Relaxed structures from a DFT study of P on C's site at the antiphase boundary on (110) in SiC (F-43m)

They can include metastable forms and reference structures, such as a clean host or a free molecule. Learned potentials proposed many of the starting structures, and made any amorphous part.

A guest at one site (C175PSi176, charge +1), relaxed in r2SCAN:
352
Lattice="6.1609 -8.7129 0 6.1609 8.7129 0 0 0 34.0665" pbc="T T T"
Si 4.619 -6.326 0.648
Si 7.702 -6.326 0.648
Si 4.619 -1.968 0.647
Si 7.702 -1.968 0.647
C 6.161 -5.239 0.651
Si 1.539 -1.971 0.655
Si 10.782 -1.971 0.655
C 3.079 -0.88 0.665
C 6.161 -0.88 0.666
C 9.242 -0.88 0.665
Si 4.621 2.387 0.654
Si 7.7 2.387 0.654
C 3.08 3.475 0.666
C 6.161 3.475 0.669
C 9.241 3.475 0.666
C 6.161 7.832 0.669
Si 6.16 -8.502 2.204
Si 3.078 -4.147 2.202
Si 6.16 -4.144 2.169
Si 9.243 -4.147 2.202
C 4.62 -3.06 2.185
C 7.701 -3.06 2.185
Si 3.078 0.215 2.197
Si 6.16 0.215 2.2
Si 9.243 0.215 2.197
C 1.538 1.301 2.19
C 4.619 1.3 2.195
C 7.701 1.3 2.195
C 10.783 1.301 2.19
Si 6.16 4.564 2.207
C 4.621 5.653 2.195
C 7.7 5.653 2.195
Si 4.611 -6.328 3.715
Si 7.71 -6.328 3.715
C 6.16 -5.242 3.731
Si 1.537 -1.972 3.721
Si 4.61 -1.953 3.697
Si 7.71 -1.953 3.697
Si 10.784 -1.972 3.721
C 3.078 -0.884 3.747
C 9.243 -0.884 3.747
Si 4.623 2.383 3.726
Si 7.697 2.383 3.726
C 6.16 -0.88 3.758
C 3.082 3.473 3.766
C 6.16 3.472 3.769
C 9.239 3.473 3.766
C 6.16 7.831 3.763
Si 6.16 -4.024 5.143
C 4.598 -3.031 5.22
C 7.722 -3.031 5.22
C 1.559 1.261 5.216
C 4.623 1.29 5.248
C 7.698 1.29 5.248
C 10.762 1.261 5.216
C 4.623 5.657 5.244
C 7.697 5.657 5.244
Si 6.16 -8.516 5.318
Si 3.068 -4.14 5.307
Si 9.253 -4.14 5.307
Si 3.1 0.181 5.302
Si 6.16 0.205 5.315
Si 9.221 0.181 5.302
Si 6.16 4.57 5.317
Si 1.538 -1.988 6.777
Si 4.625 -1.987 6.776
Si 7.696 -1.987 6.776
Si 10.782 -1.988 6.777
Si 1.763 2.229 6.767
Si 10.557 2.229 6.767
Si 4.652 2.369 6.778
Si 7.668 2.369 6.778
C 3.083 -0.9 6.913
C 6.16 -0.893 6.906
C 9.238 -0.9 6.913
C 3.135 3.485 6.901
C 6.16 3.474 6.906
C 9.186 3.485 6.901
C 6.16 7.825 6.907
P 6.16 -5.251 6.992
C 3.096 -0.231 8.416
C 6.16 -0.21 8.398
C 9.224 -0.231 8.416
C 3.083 4.153 8.399
C 6.16 4.151 8.398
C 9.238 4.153 8.399
C 6.16 8.523 8.386
Si 4.623 0.884 8.535
Si 7.698 0.884 8.535
Si 4.626 5.25 8.532
Si 7.694 5.25 8.532
C 6.16 -4.474 8.604
Si 4.59 -3.432 8.572
Si 7.731 -3.432 8.572
Si 1.566 0.856 8.562
Si 10.755 0.856 8.562
Si 3.079 -1.304 10.006
Si 6.16 -1.297 9.997
Si 9.241 -1.304 10.006
Si 3.086 3.054 9.99
Si 6.16 3.052 9.986
Si 9.235 3.054 9.99
Si 6.16 7.412 9.991
Si 6.16 -5.666 10.075
C 4.613 -2.373 10.085
C 7.708 -2.373 10.085
C 1.54 1.972 10.058
C 4.621 1.968 10.054
C 7.7 1.968 10.054
C 10.78 1.972 10.059
C 4.622 6.329 10.056
C 7.698 6.329 10.056
C 3.077 -0.201 11.543
C 6.16 -0.203 11.54
C 9.243 -0.201 11.543
C 6.16 4.148 11.533
C 3.081 4.15 11.536
C 9.24 4.15 11.536
C 6.16 8.509 11.536
C 6.16 -4.563 11.585
Si 4.618 -3.476 11.596
Si 7.703 -3.476 11.596
Si 1.54 0.881 11.587
Si 4.62 0.883 11.579
Si 7.701 0.883 11.579
Si 10.78 0.881 11.587
Si 4.623 5.237 11.577
Si 7.698 5.237 11.577
Si 6.16 -5.655 13.125
C 4.619 -2.383 13.114
C 7.702 -2.383 13.114
Si 3.079 -1.297 13.1
Si 6.16 -1.297 13.099
Si 9.242 -1.297 13.1
C 1.54 1.971 13.111
C 4.62 1.971 13.105
C 7.701 1.971 13.105
C 10.781 1.971 13.111
Si 3.081 3.058 13.097
Si 6.16 3.058 13.094
Si 9.24 3.058 13.097
C 4.62 6.326 13.104
C 7.701 6.326 13.104
Si 6.16 7.413 13.096
C 3.08 -0.206 14.635
C 6.161 -0.205 14.634
C 9.241 -0.206 14.635
Si 1.54 0.881 14.649
Si 4.62 0.883 14.646
Si 7.701 0.883 14.646
Si 10.781 0.881 14.649
C 6.16 4.15 14.631
C 3.08 4.15 14.633
C 9.241 4.15 14.633
Si 4.621 5.239 14.645
Si 7.7 5.239 14.644
C 6.161 8.506 14.632
C 6.161 -4.561 14.65
Si 4.62 -3.473 14.653
Si 7.701 -3.473 14.653
Si 6.161 -5.654 16.191
C 4.62 -2.384 16.18
C 7.701 -2.384 16.18
Si 3.08 -1.297 16.183
Si 6.161 -1.296 16.183
Si 9.241 -1.297 16.183
C 1.54 1.971 16.178
C 4.62 1.972 16.175
C 7.701 1.972 16.175
C 10.781 1.971 16.178
Si 3.08 3.059 16.182
Si 6.161 3.06 16.18
Si 9.241 3.059 16.182
C 4.62 6.328 16.175
C 7.701 6.328 16.175
Si 6.161 7.415 16.181
C 6.161 -4.562 17.725
Si 4.62 -3.474 17.719
Si 7.701 -3.474 17.719
C 3.08 -0.206 17.72
C 6.161 -0.205 17.719
C 9.241 -0.206 17.72
Si 1.54 0.882 17.717
Si 4.62 0.883 17.716
Si 7.701 0.883 17.716
Si 10.781 0.882 17.717
C 3.08 4.15 17.719
C 6.161 4.15 17.718
C 9.241 4.15 17.719
Si 4.62 5.239 17.715
Si 7.701 5.239 17.715
C 6.161 8.506 17.719
C 4.621 -2.384 19.246
C 7.701 -2.384 19.246
C 1.54 1.971 19.246
C 4.621 1.972 19.244
C 7.701 1.972 19.244
C 10.782 1.971 19.246
C 4.62 6.328 19.244
C 7.701 6.328 19.244
Si 6.161 -5.654 19.268
Si 3.08 -1.298 19.265
Si 6.161 -1.297 19.265
Si 9.241 -1.298 19.265
Si 3.08 3.059 19.265
Si 6.161 3.059 19.264
Si 9.241 3.059 19.265
Si 6.161 7.415 19.264
C 6.161 -4.56 20.814
Si 4.621 -3.474 20.779
Si 7.701 -3.474 20.779
C 3.08 -0.204 20.812
C 6.161 -0.204 20.812
C 9.241 -0.204 20.812
Si 1.54 0.882 20.779
Si 4.621 0.882 20.778
Si 7.701 0.882 20.778
Si 10.782 0.882 20.779
C 3.08 4.152 20.812
C 6.161 4.152 20.812
C 9.241 4.152 20.812
Si 4.621 5.238 20.778
Si 7.701 5.238 20.778
C 6.161 8.509 20.812
C 4.621 -2.381 22.288
C 7.701 -2.381 22.289
C 1.54 1.975 22.288
C 4.621 1.975 22.288
C 7.701 1.975 22.288
C 10.782 1.975 22.288
C 4.621 6.331 22.288
C 7.701 6.331 22.288
Si 6.161 -5.657 22.365
Si 3.08 -1.301 22.364
Si 6.161 -1.301 22.364
Si 9.241 -1.301 22.364
Si 3.08 3.056 22.364
Si 6.161 3.056 22.363
Si 9.241 3.056 22.364
Si 6.161 7.412 22.363
Si 4.621 -3.464 23.811
Si 7.701 -3.464 23.811
Si 1.54 0.893 23.811
Si 4.621 0.893 23.811
Si 7.701 0.893 23.811
Si 10.782 0.893 23.811
Si 4.621 5.249 23.811
Si 7.701 5.249 23.811
C 6.161 -4.557 23.941
C 3.08 -0.2 23.941
C 6.161 -0.2 23.941
C 9.241 -0.2 23.941
C 3.08 4.156 23.941
C 6.161 4.156 23.941
C 9.241 4.156 23.941
C 6.161 8.513 23.941
C 6.161 -5.244 25.425
C 3.081 -0.887 25.425
C 6.161 -0.887 25.425
C 9.241 -0.887 25.425
C 3.08 3.469 25.426
C 6.161 3.469 25.426
C 9.241 3.469 25.426
C 6.161 7.825 25.426
Si 4.621 -6.337 25.554
Si 7.701 -6.337 25.554
Si 1.54 -1.98 25.555
Si 4.621 -1.98 25.554
Si 7.701 -1.98 25.554
Si 10.782 -1.98 25.555
Si 4.621 2.376 25.554
Si 7.701 2.376 25.554
Si 6.161 -8.5 27.002
Si 3.081 -4.143 27.002
Si 6.161 -4.143 27.001
Si 9.241 -4.143 27.002
Si 3.08 0.213 27.002
Si 6.161 0.214 27.002
Si 9.241 0.213 27.002
Si 6.161 4.57 27.002
C 4.621 -3.062 27.078
C 7.701 -3.062 27.078
C 1.54 1.294 27.078
C 4.621 1.294 27.079
C 7.701 1.294 27.079
C 10.782 1.294 27.078
C 4.621 5.65 27.079
C 7.701 5.65 27.079
Si 4.621 -6.326 28.586
Si 7.701 -6.326 28.586
C 6.161 -5.24 28.553
Si 1.54 -1.97 28.587
Si 4.621 -1.969 28.586
Si 7.701 -1.969 28.586
Si 10.782 -1.97 28.587
C 3.08 -0.883 28.554
C 6.161 -0.883 28.554
C 9.241 -0.883 28.554
Si 4.621 2.387 28.587
Si 7.701 2.387 28.587
C 3.08 3.473 28.554
C 6.161 3.473 28.555
C 9.241 3.473 28.554
C 6.161 7.829 28.555
Si 6.161 -8.503 30.101
Si 3.08 -4.146 30.101
Si 6.161 -4.146 30.097
Si 9.241 -4.146 30.101
C 4.621 -3.059 30.12
C 7.701 -3.059 30.12
Si 3.08 0.211 30.1
Si 6.161 0.211 30.1
Si 9.241 0.211 30.1
C 1.54 1.297 30.121
C 4.621 1.298 30.122
C 7.701 1.298 30.122
C 10.782 1.297 30.121
Si 6.161 4.567 30.102
C 4.621 5.654 30.122
C 7.701 5.654 30.122
Si 4.62 -6.327 31.648
Si 7.701 -6.327 31.648
C 6.161 -5.238 31.642
Si 1.54 -1.97 31.65
Si 4.62 -1.969 31.647
Si 7.701 -1.969 31.647
Si 10.781 -1.97 31.65
C 3.08 -0.881 31.646
C 6.161 -0.881 31.647
C 9.241 -0.881 31.646
Si 4.621 2.387 31.65
Si 7.701 2.387 31.65
C 3.08 3.475 31.648
C 6.161 3.475 31.649
C 9.241 3.475 31.648
C 6.161 7.831 31.648
Si 6.161 -8.504 33.184
Si 3.08 -4.146 33.184
Si 6.161 -4.145 33.174
Si 9.242 -4.146 33.184
C 4.62 -3.058 33.187
C 7.701 -3.058 33.187
Si 3.08 0.21 33.182
Si 6.161 0.211 33.183
Si 9.241 0.21 33.182
C 1.54 1.297 33.188
C 4.62 1.298 33.191
C 7.701 1.298 33.191
C 10.781 1.297 33.188
Si 6.161 4.566 33.186
C 4.621 5.654 33.191
C 7.701 5.654 33.191

A guest at one site (C175PSi176, charge +1), relaxed in r2SCAN:
352
Lattice="6.1609 -8.7129 0 6.1609 8.7129 0 0 0 34.0665" pbc="T T T"
Si 7.701 -6.328 0.609
Si 4.618 -1.967 0.646
Si 7.701 -1.968 0.65
Si 10.784 -1.967 0.646
Si 4.619 -6.329 0.652
C 6.161 -5.24 0.656
Si 1.54 -1.973 0.655
C 3.078 -0.881 0.664
C 6.16 -0.881 0.667
C 9.242 -0.881 0.667
Si 4.622 2.383 0.652
Si 7.701 2.382 0.657
C 3.08 3.473 0.657
C 6.162 3.472 0.669
C 9.241 3.472 0.669
C 6.163 7.832 0.664
C 1.54 1.294 2.144
Si 6.151 -8.506 2.199
Si 3.078 -4.152 2.206
Si 6.148 -4.129 2.178
Si 9.255 -4.129 2.178
C 4.617 -3.061 2.178
C 7.701 -3.059 2.19
Si 3.09 0.207 2.199
Si 6.164 0.205 2.209
Si 9.238 0.205 2.209
C 4.623 1.295 2.197
C 7.701 1.296 2.2
C 10.78 1.295 2.197
Si 6.163 4.561 2.206
C 4.624 5.652 2.178
C 7.701 5.652 2.197
Si 7.701 -6.19 3.528
Si 4.61 -6.332 3.723
C 6.136 -5.21 3.743
Si 1.54 -1.989 3.733
Si 4.64 -1.999 3.712
Si 7.701 -1.978 3.726
Si 10.762 -1.999 3.712
C 3.103 -0.918 3.748
Si 4.631 2.381 3.723
Si 7.701 2.384 3.73
C 3.105 3.503 3.743
C 6.138 7.795 3.748
C 6.165 -0.89 3.768
C 9.237 -0.89 3.768
C 6.162 3.473 3.77
C 9.241 3.472 3.77
C 4.622 -3.067 5.247
C 4.619 5.645 5.247
Si 3.081 -4.152 5.327
Si 6.161 -4.137 5.325
Si 9.241 -4.137 5.325
C 7.701 -3.065 5.251
Si 3.29 0.055 5.342
Si 12.113 0.055 5.342
Si 6.194 0.204 5.326
Si 9.209 0.204 5.326
P 1.54 1.289 5.273
C 4.668 1.294 5.254
C 7.701 1.298 5.252
C 10.734 1.294 5.254
Si 6.16 4.561 5.327
C 7.701 5.644 5.253
Si 4.612 -6.342 6.794
Si 1.54 -2.005 6.786
Si 4.654 -2.025 6.802
Si 7.701 -1.99 6.787
Si 10.748 -2.025 6.802
Si 4.629 2.371 6.794
Si 7.701 2.373 6.786
C 6.133 -5.203 6.942
C 3.109 -0.944 6.945
C 6.166 -0.893 6.912
C 9.236 -0.893 6.911
C 3.109 3.51 6.942
C 6.162 3.469 6.914
C 9.24 3.469 6.914
C 6.132 7.769 6.945
Si 7.701 -6.183 7.001
C 6.157 -4.539 8.441
C 3.085 -0.206 8.399
C 6.162 -0.204 8.4
C 9.24 -0.204 8.4
C 3.085 4.174 8.441
C 6.16 4.154 8.403
C 9.242 4.154 8.403
C 6.157 8.507 8.399
Si 4.624 0.89 8.539
Si 7.701 0.891 8.535
Si 10.778 0.89 8.539
Si 7.701 5.245 8.542
Si 4.62 -3.468 8.562
Si 7.701 -3.443 8.561
Si 1.54 0.879 8.571
Si 4.622 5.245 8.562
Si 6.16 -5.66 10.01
Si 3.079 -1.299 10
Si 6.159 -1.295 9.995
Si 9.243 -1.295 9.995
Si 3.082 3.053 10.01
Si 6.162 3.054 9.99
Si 9.24 3.054 9.99
Si 6.162 7.414 10
C 4.617 -2.375 10.066
C 7.701 -2.371 10.072
C 1.54 1.966 10.085
C 4.621 1.971 10.059
C 7.701 1.972 10.056
C 10.782 1.971 10.059
C 4.624 6.338 10.066
C 7.701 6.332 10.058
C 6.161 -4.558 11.545
C 3.08 -0.203 11.543
C 6.16 -0.201 11.539
C 9.242 -0.201 11.539
C 3.081 4.155 11.545
C 6.161 4.152 11.535
C 9.242 4.152 11.535
C 6.162 8.509 11.543
Si 4.619 -3.472 11.583
Si 7.701 -3.471 11.586
Si 1.54 0.88 11.598
Si 4.621 0.883 11.582
Si 7.701 0.884 11.578
Si 10.782 0.883 11.582
Si 4.623 5.241 11.583
Si 7.701 5.239 11.578
Si 6.161 -5.652 13.102
C 4.621 -2.384 13.108
C 7.701 -2.383 13.109
Si 3.081 -1.298 13.098
Si 6.161 -1.296 13.096
Si 9.242 -1.296 13.096
C 1.54 1.974 13.116
C 4.62 1.973 13.106
C 7.701 1.973 13.104
C 10.782 1.973 13.106
Si 3.081 3.061 13.102
Si 6.161 3.06 13.095
Si 9.241 3.06 13.094
C 4.621 6.329 13.108
C 7.701 6.327 13.105
Si 6.161 7.415 13.098
C 6.161 -4.56 14.636
Si 4.621 -3.473 14.646
Si 7.701 -3.472 14.647
C 3.08 -0.205 14.634
C 6.161 -0.204 14.632
C 9.242 -0.204 14.632
Si 1.54 0.884 14.65
Si 4.621 0.884 14.644
Si 7.701 0.884 14.643
Si 10.782 0.884 14.644
C 3.08 4.153 14.636
C 6.161 4.151 14.631
C 9.242 4.151 14.631
Si 4.621 5.24 14.646
Si 7.701 5.24 14.644
C 6.161 8.508 14.634
Si 6.161 -5.652 16.181
C 4.621 -2.383 16.176
C 7.701 -2.383 16.176
Si 3.081 -1.296 16.18
Si 6.161 -1.295 16.179
Si 9.242 -1.295 16.179
C 1.54 1.973 16.178
C 4.621 1.973 16.175
C 7.701 1.973 16.174
C 10.782 1.973 16.175
Si 3.08 3.061 16.181
Si 6.161 3.061 16.179
Si 9.242 3.061 16.179
C 4.621 6.329 16.176
C 7.701 6.329 16.175
Si 6.161 7.417 16.18
C 6.161 -4.561 17.719
Si 4.621 -3.473 17.714
Si 7.701 -3.472 17.714
C 3.081 -0.205 17.718
C 6.161 -0.205 17.717
C 9.242 -0.204 17.717
Si 1.54 0.884 17.716
Si 4.621 0.884 17.714
Si 7.701 0.884 17.713
Si 10.782 0.884 17.714
C 3.081 4.152 17.719
C 6.161 4.152 17.717
C 9.242 4.152 17.717
Si 4.621 5.24 17.714
Si 7.701 5.24 17.713
C 6.161 8.508 17.718
C 4.621 -2.384 19.243
C 7.701 -2.383 19.243
C 1.54 1.973 19.244
C 4.621 1.973 19.243
C 7.701 1.973 19.243
C 10.782 1.973 19.243
C 4.621 6.329 19.243
C 7.701 6.329 19.243
Si 6.161 -5.653 19.262
Si 3.081 -1.297 19.262
Si 6.161 -1.297 19.262
Si 9.242 -1.297 19.262
Si 3.081 3.06 19.262
Si 6.161 3.06 19.262
Si 9.242 3.06 19.262
Si 6.161 7.416 19.262
C 6.161 -4.559 20.811
Si 4.621 -3.473 20.776
Si 7.701 -3.473 20.776
C 3.081 -0.203 20.81
C 6.161 -0.203 20.81
C 9.242 -0.203 20.81
Si 1.54 0.883 20.776
Si 4.621 0.883 20.775
Si 7.701 0.883 20.775
Si 10.782 0.883 20.775
C 3.081 4.154 20.811
C 6.161 4.153 20.81
C 9.242 4.153 20.81
Si 4.621 5.24 20.776
Si 7.701 5.239 20.775
C 6.161 8.51 20.81
C 4.621 -2.381 22.286
C 7.701 -2.381 22.286
C 1.54 1.976 22.286
C 4.621 1.976 22.286
C 7.701 1.976 22.286
C 10.782 1.976 22.286
C 4.621 6.332 22.286
C 7.701 6.332 22.286
Si 6.161 -5.656 22.361
Si 3.081 -1.3 22.361
Si 6.161 -1.3 22.361
Si 9.242 -1.3 22.361
Si 3.081 3.056 22.361
Si 6.161 3.056 22.361
Si 9.242 3.056 22.361
Si 6.161 7.413 22.361
Si 4.621 -3.463 23.808
Si 7.701 -3.463 23.808
Si 1.54 0.893 23.807
Si 4.621 0.893 23.808
Si 7.701 0.893 23.808
Si 10.782 0.893 23.808
Si 4.621 5.25 23.808
Si 7.701 5.249 23.808
C 6.161 -4.556 23.938
C 3.081 -0.2 23.939
C 6.161 -0.199 23.939
C 9.242 -0.199 23.939
C 3.081 4.157 23.938
C 6.161 4.157 23.939
C 9.242 4.157 23.939
C 6.161 8.513 23.939
C 6.161 -5.243 25.423
C 3.081 -0.887 25.423
C 6.161 -0.887 25.423
C 9.241 -0.887 25.423
C 3.08 3.47 25.423
C 6.161 3.469 25.424
C 9.241 3.469 25.424
C 6.161 7.826 25.423
Si 7.701 -6.337 25.55
Si 4.621 -6.337 25.551
Si 1.54 -1.981 25.552
Si 4.621 -1.98 25.551
Si 7.701 -1.98 25.551
Si 10.782 -1.98 25.551
Si 4.621 2.376 25.551
Si 7.701 2.376 25.552
Si 6.161 -8.5 26.998
Si 3.081 -4.143 26.999
Si 6.161 -4.143 26.997
Si 9.241 -4.143 26.997
Si 3.08 0.213 26.998
Si 6.161 0.213 26.999
Si 9.241 0.213 26.999
Si 6.161 4.569 26.999
C 4.621 -3.063 27.076
C 7.701 -3.062 27.076
C 1.54 1.294 27.073
C 4.621 1.294 27.076
C 7.701 1.294 27.077
C 10.782 1.294 27.076
C 7.701 5.65 27.077
C 4.621 5.65 27.076
Si 4.621 -6.326 28.584
Si 7.701 -6.326 28.579
C 6.161 -5.24 28.55
Si 1.54 -1.97 28.584
Si 4.621 -1.97 28.583
Si 7.701 -1.969 28.584
Si 10.782 -1.97 28.583
C 3.08 -0.884 28.551
C 6.161 -0.883 28.553
C 9.241 -0.884 28.552
Si 4.621 2.387 28.584
Si 7.701 2.386 28.585
C 3.08 3.473 28.55
C 6.161 3.472 28.553
C 9.241 3.472 28.553
C 6.161 7.829 28.551
Si 6.161 -8.503 30.096
Si 3.08 -4.147 30.099
Si 6.161 -4.146 30.095
Si 9.242 -4.146 30.095
C 4.621 -3.06 30.118
C 7.701 -3.059 30.119
Si 3.08 0.209 30.096
Si 6.161 0.21 30.098
Si 9.241 0.21 30.098
C 1.54 1.296 30.112
C 4.62 1.297 30.12
C 7.701 1.297 30.121
C 10.782 1.297 30.12
Si 6.161 4.566 30.099
C 4.621 5.653 30.118
C 7.701 5.653 30.121
Si 4.62 -6.327 31.647
Si 7.701 -6.326 31.633
C 6.161 -5.238 31.641
Si 1.54 -1.972 31.648
Si 4.621 -1.971 31.645
Si 7.701 -1.97 31.646
Si 10.782 -1.971 31.645
C 3.081 -0.884 31.644
C 6.161 -0.882 31.646
C 9.242 -0.882 31.646
Si 4.621 2.386 31.647
Si 7.701 2.385 31.649
C 3.081 3.475 31.641
C 6.161 3.474 31.647
C 9.241 3.474 31.647
C 6.161 7.829 31.644
Si 6.16 -8.505 33.177
Si 3.08 -4.149 33.184
Si 6.16 -4.146 33.175
Si 9.242 -4.146 33.175
C 4.619 -3.059 33.186
C 7.701 -3.059 33.187
Si 3.081 0.208 33.177
Si 6.161 0.209 33.183
Si 9.241 0.209 33.183
C 1.54 1.294 33.165
C 4.62 1.296 33.189
C 7.701 1.296 33.191
C 10.782 1.296 33.189
Si 6.161 4.564 33.184
C 4.622 5.654 33.186
C 7.701 5.653 33.192
